Relaxed crystal structures

CoAuSe4 (P2/m), relaxed in r2SCAN:
{"group": "P2/m", "cell": {"a": 4.836, "b": 3.637, "c": 7.127, "beta": 91.55}, "sites": [["Co", "1a", 0, 0, 0], ["Au", "1f", 0, 0.5, 0.5], ["Se", "2m", 0.2069, 0, 0.3075], ["Se", "2n", 0.2911, 0.5, 0.9005]]}

CoAuSe4 (P2/m), relaxed in r2SCAN:
{"group": "P2/m", "cell": {"a": 4.982, "b": 3.664, "c": 7.241, "beta": 104.71}, "sites": [["Co", "1a", 0, 0, 0], ["Au", "1h", 0.5, 0.5, 0.5], ["Se", "2m", 0.1891, 0, 0.3387], ["Se", "2n", 0.7414, 0.5, 0.0907]]}

Cu2CoGeSe4 (I-4), relaxed in r2SCAN:
{"group": "I-4", "cell": {"a": 5.548, "c": 11.066}, "sites": [["Cu", "2a", 0, 0, 0], ["Cu", "2c", 0, 0.5, 0.25], ["Co", "2b", 0, 0, 0.5], ["Ge", "2d", 0, 0.5, 0.75], ["Se", "8g", 0.2491, 0.2504, 0.377]]}

Ni3Co2Se8 (C2/m), relaxed in r2SCAN:
{"group": "C2/m", "cell": {"a": 10.584, "b": 7.06, "c": 8.061, "beta": 130.14}, "sites": [["Ni", "2a", 0, 0, 0], ["Ni", "4h", 0, 0.258, 0.5], ["Co", "4i", 0.2633, 0, 0.0103], ["Se", "4i", 0.0226, 0, 0.3241], ["Se", "4i", 0.4674, 0, 0.6693], ["Se", "8j", 0.2129, 0.2486, 0.1652]]}

CoSeS (Pmn21), relaxed in r2SCAN:
{"group": "Pmn2_1", "cell": {"a": 3.574, "b": 4.698, "c": 5.677}, "sites": [["Co", "2a", 0, 0.7344, 0], ["Se", "2a", 0, 0.9477, 0.3816], ["S", "2a", 0, 0.5523, 0.6234]]}

Na2CoSe2 (Ibam), relaxed in r2SCAN:
{"group": "Ibam", "cell": {"a": 6.496, "b": 11.759, "c": 5.969}, "sites": [["Na", "8j", 0.1629, 0.3592, 0], ["Co", "4a", 0, 0, 0.25], ["Se", "8j", 0.2106, 0.1128, 0]]}

Cu2CoGeSe4 (I-42m), relaxed in r2SCAN:
{"group": "I-42m", "cell": {"a": 5.549, "c": 11.087}, "sites": [["Cu", "4d", 0, 0.5, 0.25], ["Co", "2a", 0, 0, 0], ["Ge", "2b", 0, 0, 0.5], ["Se", "8i", 0.2497, 0.2497, 0.1277]]}
